Relaxed structures from a DFT study of Cu at the coincidence interface of Rh(111) with bcc Ta(110)

They can include metastable forms and reference structures, such as a clean host or a free molecule. Learned potentials proposed many of the starting structures, and made any amorphous part.

A periodic cell (CuRh83Ta40), relaxed in r2SCAN with the first 22 atoms held:
124
Lattice="-4.0309 6.9817 0 -6.7181 -6.9817 0 -1.6862 0.5122 24.852" pbc="T T T"
Ta -6.962 -2.056 20.617
Ta -7.423 0.761 20.642
Ta -2.049 0.761 20.642
Ta -5.618 4.926 20.617
Ta -9.33 -3.496 20.652
Ta -9.821 -0.754 20.651
Ta -4.446 -0.754 20.651
Ta -10.343 2.073 20.652
Ta -4.969 2.073 20.652
Ta -7.986 3.486 20.652
Rh -5.959 -2.443 22.842
Rh -4.616 4.539 22.842
Rh -7.479 -4.71 22.873
Rh -8.701 -2.368 22.888
Rh -7.414 -0.171 22.936
Rh -8.74 2.199 22.877
Rh -3.366 2.199 22.877
Rh -6.136 2.272 22.873
Rh -7.358 4.614 22.888
Rh -6.07 6.811 22.936
Rh -10.134 -0.016 22.974
Rh -4.759 -0.016 22.974
Rh -7.041 -6.051 0.295
Rh -8.355 -3.722 0.296
Rh -5.679 -3.696 0.269
Rh -9.72 -1.394 0.298
Rh -7.064 -1.361 0.314
Rh -4.345 -1.393 0.297
Rh -1.689 -1.361 0.314
Rh -5.698 0.93 0.295
Rh -8.398 0.979 0.316
Rh -3.024 0.98 0.317
Rh -7.011 3.259 0.294
Rh -4.336 3.285 0.269
Rh -7.013 -4.48 2.481
Rh -8.365 -2.157 2.488
Rh -5.681 -2.155 2.484
Rh -2.993 -2.159 2.484
Rh -9.712 0.172 2.486
Rh -7.027 0.177 2.488
Rh -4.339 0.171 2.486
Rh -1.652 0.177 2.486
Rh -8.363 2.51 2.481
Rh -5.671 2.5 2.479
Rh -2.987 2.511 2.483
Rh -4.336 4.827 2.484
Rh -5.66 -5.255 4.674
Rh -7.009 -2.932 4.684
Rh -4.319 -2.931 4.678
Rh -8.351 -0.603 4.68
Rh -5.665 -0.605 4.677
Rh -2.973 -0.605 4.674
Rh -7.006 1.726 4.671
Rh -4.319 1.724 4.672
Rh -1.629 1.725 4.67
Rh -5.663 4.049 4.674
Rh -2.977 4.051 4.676
Rh -4.319 6.378 4.676
Rh -6.984 -6.031 6.863
Rh -8.34 -3.703 6.866
Rh -5.648 -3.714 6.867
Rh -9.677 -1.38 6.875
Rh -6.989 -1.385 6.874
Rh -4.302 -1.383 6.864
Rh -8.328 0.948 6.874
Rh -5.644 0.949 6.862
Rh -2.951 0.946 6.856
Rh -7 3.273 6.864
Rh -4.308 3.265 6.863
Rh -5.641 5.592 6.865
Rh -7.005 -4.46 9.049
Rh -6.93 0.15 9.046
Rh -1.56 0.146 9.03
Rh -4.279 0.167 9.031
Rh -5.664 2.512 9.046
Rh -2.946 2.495 9.042
Rh -5.625 -2.182 9.056
Rh -8.329 -2.138 9.077
Rh -2.95 -2.144 9.058
Rh -9.653 0.185 9.062
Rh -8.329 2.494 9.081
Rh -4.284 4.787 9.054
Cu -4.37 1.754 11.112
Rh -2.879 -0.524 11.247
Rh -6.991 -2.89 11.34
Rh -10.901 -0.69 11.258
Rh -5.518 -0.648 11.285
Rh -8.259 -0.529 11.282
Rh -6.993 1.677 11.335
Rh -1.628 1.677 11.274
Rh -9.746 1.764 11.314
Rh -9.619 -3.027 11.394
Rh -4.207 -2.968 11.357
Rh -5.638 4.074 11.354
Ta -11.475 0.056 13.539
Ta -3.585 1.393 13.494
Ta -7.928 -4.176 13.554
Ta -5.525 -2.794 13.555
Ta -8.461 -1.456 13.571
Ta -3.132 -1.396 13.561
Ta -6.098 0.053 13.559
Ta -8.928 1.344 13.588
Ta -6.596 2.85 13.559
Ta -4.191 4.233 13.57
Ta -6.407 -4.884 15.936
Ta -9.387 -3.472 15.93
Ta -6.953 -2.099 15.93
Ta -9.926 -0.686 15.923
Ta -4.554 -0.678 15.926
Ta -7.485 0.707 15.938
Ta -2.134 0.719 15.902
Ta -5.056 2.107 15.91
Ta -8.048 3.507 15.927
Ta -5.627 4.897 15.919
Ta -7.852 -4.19 18.278
Ta -5.46 -2.788 18.264
Ta -8.41 -1.391 18.277
Ta -3.039 -1.386 18.272
Ta -11.358 0.006 18.279
Ta -5.974 0.005 18.286
Ta -8.935 1.405 18.284
Ta -3.562 1.415 18.269
Ta -6.506 2.794 18.276
Ta -4.119 4.202 18.258

A slab (CuRh83Ta40), relaxed in r2SCAN with the first 22 atoms held:
124
Lattice="-4.0309 6.9817 0 -6.7181 -6.9817 0 0 0 35.43" pbc="T T F"
Ta -6.312 -4.909 13.519
Ta -3.955 -3.496 13.519
Ta -6.962 -2.056 13.484
Ta -9.821 -0.754 13.518
Ta -4.446 -0.754 13.518
Ta -7.423 0.761 13.509
Ta -2.049 0.761 13.509
Ta -4.969 2.073 13.519
Ta -2.612 3.486 13.519
Ta -5.618 4.926 13.484
Rh -4.709 -4.783 15.744
Rh -7.479 -4.71 15.74
Rh -5.959 -2.443 15.709
Rh -3.366 2.199 15.744
Rh -6.136 2.272 15.74
Rh -4.616 4.539 15.709
Rh -8.701 -2.368 15.755
Rh -3.327 -2.368 15.755
Rh -7.414 -0.171 15.803
Rh -2.039 -0.171 15.803
Rh -10.134 -0.016 15.841
Rh -4.759 -0.016 15.841
Ta -7.837 -4.188 6.5
Ta -5.415 -2.789 6.498
Ta -8.372 -1.394 6.502
Ta -2.997 -1.394 6.502
Ta -5.955 0.002 6.499
Ta -0.581 0.002 6.5
Ta -8.912 1.397 6.505
Ta -3.537 1.397 6.505
Ta -6.493 2.794 6.5
Ta -4.071 4.192 6.498
Ta -6.356 -4.884 8.79
Ta -3.94 -3.489 8.78
Ta -6.897 -2.094 8.787
Ta -9.852 -0.695 8.788
Ta -4.478 -0.695 8.788
Ta -7.429 0.7 8.79
Ta -2.054 0.7 8.79
Ta -5.012 2.097 8.79
Ta -2.597 3.492 8.78
Ta -5.554 4.888 8.787
Ta -7.822 -4.192 11.138
Ta -5.43 -2.787 11.127
Ta -8.379 -1.392 11.138
Ta -3.005 -1.393 11.138
Ta -8.909 1.403 11.144
Ta -3.534 1.403 11.144
Ta -6.478 2.789 11.138
Ta -4.086 4.195 11.127
Ta -5.948 -0.001 11.155
Ta -0.574 -0.001 11.155
Rh -6.078 -5.487 18.036
Rh -7.387 -3.179 17.989
Rh -4.689 -3.205 18.015
Rh -6.053 -0.874 18.02
Rh -8.771 -0.845 18.034
Rh -3.395 -0.844 18.036
Rh -7.407 1.449 18.016
Rh -2.033 1.449 18.015
Rh -4.733 1.495 18.036
Rh -6.043 3.802 17.989
Rh -3.347 3.776 18.015
Rh -4.711 6.107 18.02
Rh -6.053 -3.953 20.202
Rh -7.404 -1.636 20.206
Rh -4.715 -1.636 20.208
Rh -2.029 -1.634 20.21
Rh -8.749 0.696 20.206
Rh -6.061 0.692 20.208
Rh -3.374 0.694 20.213
Rh -0.689 0.692 20.208
Rh -7.394 3.022 20.202
Rh -4.71 3.028 20.203
Rh -2.021 3.022 20.202
Rh -3.371 5.344 20.207
Rh -7.398 -4.733 22.39
Rh -4.71 -4.735 22.396
Rh -8.743 -2.41 22.403
Rh -6.056 -2.411 22.394
Rh -3.368 -2.41 22.4
Rh -10.084 -0.081 22.394
Rh -7.4 -0.081 22.395
Rh -4.716 -0.084 22.405
Rh -2.021 -0.079 22.413
Rh -6.055 2.249 22.393
Rh -3.367 2.246 22.397
Rh -4.712 4.571 22.396
Rh -6.056 -5.511 24.599
Rh -7.399 -3.185 24.603
Rh -4.713 -3.183 24.602
Rh -8.743 -0.856 24.604
Rh -6.053 -0.853 24.598
Rh -3.369 -0.859 24.61
Rh -7.399 1.47 24.601
Rh -4.711 1.473 24.605
Rh -2.025 1.468 24.599
Rh -6.054 3.799 24.605
Rh -3.367 3.799 24.603
Rh -4.713 6.128 24.601
Rh -6.061 -3.958 26.78
Rh -7.411 -1.639 26.782
Rh -4.72 -1.633 26.778
Rh -2.021 -1.629 26.782
Rh -8.746 0.689 26.781
Rh -6.057 0.692 26.777
Rh -3.364 0.696 26.784
Rh -0.684 0.694 26.778
Rh -7.401 3.023 26.779
Rh -4.707 3.025 26.781
Rh -2.026 3.038 26.788
Rh -3.358 5.34 26.788
Rh -7.389 -4.739 28.928
Rh -4.714 -4.733 28.938
Rh -6.041 -2.401 28.926
Rh -3.365 -2.406 28.932
Rh -10.085 -0.067 28.929
Rh -7.401 -0.08 28.924
Rh -4.711 -0.071 28.932
Rh -2.014 -0.076 28.934
Rh -6.054 2.238 28.933
Rh -3.368 2.257 28.93
Rh -4.72 4.564 28.927
Cu -8.738 -2.404 28.976

A slab (CuRh83Ta40), relaxed in r2SCAN with the first 22 atoms held:
124
Lattice="-4.0309 6.9817 0 -6.7181 -6.9817 0 0 0 35.43" pbc="T T F"
Ta -6.312 -4.909 13.519
Ta -3.955 -3.496 13.519
Ta -6.962 -2.056 13.484
Ta -9.821 -0.754 13.518
Ta -4.446 -0.754 13.518
Ta -7.423 0.761 13.509
Ta -2.049 0.761 13.509
Ta -4.969 2.073 13.519
Ta -2.612 3.486 13.519
Ta -5.618 4.926 13.484
Rh -4.709 -4.783 15.744
Rh -7.479 -4.71 15.74
Rh -5.959 -2.443 15.709
Rh -3.366 2.199 15.744
Rh -6.136 2.272 15.74
Rh -4.616 4.539 15.709
Rh -8.701 -2.368 15.755
Rh -3.327 -2.368 15.755
Rh -7.414 -0.171 15.803
Rh -2.039 -0.171 15.803
Rh -10.134 -0.016 15.841
Rh -4.759 -0.016 15.841
Ta -7.837 -4.188 6.498
Ta -5.414 -2.789 6.496
Ta -8.371 -1.395 6.5
Ta -2.997 -1.395 6.5
Ta -5.955 0.002 6.498
Ta -0.58 0.002 6.498
Ta -8.912 1.397 6.503
Ta -3.537 1.397 6.503
Ta -6.493 2.794 6.498
Ta -4.071 4.192 6.496
Ta -6.355 -4.884 8.789
Ta -3.94 -3.489 8.779
Ta -6.897 -2.094 8.786
Ta -9.852 -0.695 8.787
Ta -4.477 -0.695 8.787
Ta -7.429 0.7 8.789
Ta -2.054 0.7 8.789
Ta -5.012 2.097 8.789
Ta -2.597 3.492 8.779
Ta -5.553 4.888 8.786
Ta -7.821 -4.192 11.137
Ta -5.429 -2.787 11.127
Ta -8.379 -1.393 11.137
Ta -3.005 -1.392 11.138
Ta -8.908 1.403 11.143
Ta -3.534 1.403 11.143
Ta -6.478 2.789 11.138
Ta -4.086 4.195 11.126
Ta -5.948 -0.001 11.155
Ta -0.574 -0.001 11.154
Rh -6.076 -5.488 18.035
Rh -7.387 -3.179 17.989
Rh -4.69 -3.206 18.015
Rh -6.054 -0.874 18.019
Rh -8.77 -0.844 18.033
Rh -3.397 -0.844 18.032
Rh -7.407 1.448 18.017
Rh -2.033 1.448 18.013
Rh -4.735 1.493 18.036
Rh -6.044 3.801 17.989
Rh -3.346 3.776 18.012
Rh -4.71 6.107 18.017
Rh -6.054 -3.953 20.201
Rh -7.404 -1.638 20.203
Rh -4.716 -1.637 20.202
Rh -2.029 -1.637 20.206
Rh -8.755 0.692 20.213
Rh -6.058 0.695 20.22
Rh -3.373 0.696 20.205
Rh -0.689 0.692 20.203
Rh -7.395 3.021 20.198
Rh -4.709 3.03 20.199
Rh -2.021 3.022 20.2
Rh -3.371 5.343 20.202
Rh -7.4 -4.735 22.39
Rh -4.71 -4.734 22.393
Rh -8.745 -2.412 22.396
Rh -6.056 -2.411 22.394
Rh -3.368 -2.409 22.396
Rh -10.088 -0.082 22.395
Rh -7.401 -0.084 22.39
Rh -4.711 -0.085 22.395
Rh -2.025 -0.085 22.396
Rh -6.057 2.25 22.391
Rh -3.366 2.246 22.395
Rh -4.714 4.572 22.395
Rh -6.055 -5.509 24.597
Rh -7.401 -3.186 24.6
Rh -4.704 -3.179 24.6
Rh -8.742 -0.857 24.597
Rh -6.058 -0.854 24.598
Rh -3.373 -0.856 24.598
Rh -7.4 1.468 24.597
Rh -4.712 1.471 24.6
Rh -2.027 1.462 24.604
Rh -6.055 3.795 24.596
Rh -3.376 3.802 24.604
Rh -4.708 6.127 24.596
Cu -2.028 -1.635 26.735
Rh -6.058 -3.963 26.778
Rh -7.402 -1.637 26.776
Rh -4.717 -1.64 26.776
Rh -8.744 0.699 26.77
Rh -6.059 0.694 26.764
Rh -3.368 0.682 26.778
Rh -0.687 0.683 26.776
Rh -7.396 3.031 26.775
Rh -4.717 3.031 26.776
Rh -2.031 3.019 26.784
Rh -3.37 5.358 26.778
Rh -7.399 -4.733 28.925
Rh -4.708 -4.734 28.924
Rh -8.745 -2.411 28.928
Rh -6.052 -2.402 28.927
Rh -3.358 -2.4 28.894
Rh -10.088 -0.079 28.918
Rh -7.4 -0.078 28.921
Rh -4.711 -0.082 28.913
Rh -2.025 -0.098 28.893
Rh -3.374 2.243 28.923
Rh -6.055 2.25 28.911
Rh -4.723 4.587 28.89

A slab (CuRh84Ta40), relaxed in r2SCAN with the first 22 atoms held:
125
Lattice="-4.0309 6.9817 0 -6.7181 -6.9817 0 0 0 35.43" pbc="T T F"
Ta -6.312 -4.909 13.519
Ta -3.955 -3.496 13.519
Ta -6.962 -2.056 13.484
Ta -9.821 -0.754 13.518
Ta -4.446 -0.754 13.518
Ta -7.423 0.761 13.509
Ta -2.049 0.761 13.509
Ta -4.969 2.073 13.519
Ta -2.612 3.486 13.519
Ta -5.618 4.926 13.484
Rh -4.709 -4.783 15.744
Rh -7.479 -4.71 15.74
Rh -5.959 -2.443 15.709
Rh -3.366 2.199 15.744
Rh -6.136 2.272 15.74
Rh -4.616 4.539 15.709
Rh -8.701 -2.368 15.755
Rh -3.327 -2.368 15.755
Rh -7.414 -0.171 15.803
Rh -2.039 -0.171 15.803
Rh -10.134 -0.016 15.841
Rh -4.759 -0.016 15.841
Cu -6.354 -4.888 4.599
Ta -7.903 -4.149 6.504
Ta -5.427 -2.837 6.455
Ta -8.372 -1.395 6.476
Ta -2.998 -1.394 6.487
Ta -5.942 -0.012 6.493
Ta -0.568 0.048 6.457
Ta -8.844 1.357 6.51
Ta -3.548 1.401 6.492
Ta -6.482 2.79 6.489
Ta -4.085 4.206 6.491
Ta -6.356 -4.885 8.783
Ta -3.94 -3.497 8.772
Ta -6.895 -2.1 8.784
Ta -9.855 -0.69 8.786
Ta -4.47 -0.701 8.779
Ta -7.406 0.684 8.822
Ta -2.055 0.708 8.782
Ta -5.012 2.097 8.797
Ta -2.62 3.508 8.812
Ta -5.562 4.892 8.778
Ta -7.819 -4.192 11.141
Ta -5.429 -2.794 11.124
Ta -8.379 -1.392 11.141
Ta -3.005 -1.393 11.134
Ta -8.911 1.403 11.147
Ta -3.532 1.406 11.146
Ta -6.48 2.786 11.14
Ta -4.092 4.202 11.127
Ta -5.942 -0.007 11.155
Ta -0.574 0.007 11.152
Rh -6.078 -5.488 18.037
Rh -7.388 -3.181 17.991
Rh -4.691 -3.206 18.015
Rh -6.055 -0.876 18.02
Rh -8.772 -0.846 18.035
Rh -3.397 -0.846 18.035
Rh -7.409 1.448 18.017
Rh -2.034 1.448 18.016
Rh -4.735 1.493 18.037
Rh -6.045 3.801 17.991
Rh -3.347 3.775 18.016
Rh -4.711 6.106 18.02
Rh -6.056 -3.955 20.205
Rh -7.406 -1.638 20.207
Rh -4.717 -1.639 20.208
Rh -2.031 -1.638 20.207
Rh -8.752 0.694 20.209
Rh -6.064 0.69 20.209
Rh -3.377 0.694 20.209
Rh -0.69 0.69 20.209
Rh -7.397 3.02 20.203
Rh -4.712 3.027 20.205
Rh -2.022 3.02 20.203
Rh -3.374 5.343 20.208
Rh -7.402 -4.737 22.395
Rh -4.713 -4.738 22.399
Rh -8.746 -2.412 22.401
Rh -6.059 -2.412 22.398
Rh -3.372 -2.412 22.401
Rh -10.089 -0.084 22.399
Rh -7.402 -0.084 22.399
Rh -4.715 -0.084 22.398
Rh -2.027 -0.084 22.399
Rh -6.059 2.245 22.395
Rh -3.369 2.243 22.399
Rh -4.715 4.569 22.398
Rh -6.059 -5.514 24.604
Rh -7.403 -3.187 24.605
Rh -4.716 -3.186 24.605
Rh -8.747 -0.859 24.605
Rh -6.06 -0.859 24.605
Rh -3.372 -0.86 24.605
Rh -7.403 1.468 24.603
Rh -4.715 1.468 24.604
Rh -2.029 1.468 24.603
Rh -6.059 3.795 24.605
Rh -3.372 3.796 24.605
Rh -4.716 6.123 24.605
Rh -6.061 -3.964 26.783
Rh -7.405 -1.637 26.784
Rh -4.718 -1.636 26.783
Rh -2.031 -1.637 26.784
Rh -8.749 0.69 26.784
Rh -6.061 0.691 26.783
Rh -3.374 0.69 26.784
Rh -0.687 0.691 26.782
Rh -7.406 3.018 26.784
Rh -4.718 3.018 26.783
Rh -2.031 3.018 26.784
Rh -3.375 5.346 26.783
Rh -7.402 -4.737 28.935
Rh -4.715 -4.736 28.936
Rh -8.745 -2.409 28.936
Rh -6.058 -2.409 28.935
Rh -3.371 -2.409 28.936
Rh -10.089 -0.082 28.936
Rh -7.402 -0.082 28.936
Rh -4.714 -0.082 28.936
Rh -2.028 -0.082 28.936
Rh -6.059 2.245 28.935
Rh -3.371 2.245 28.936
Rh -4.715 4.573 28.935
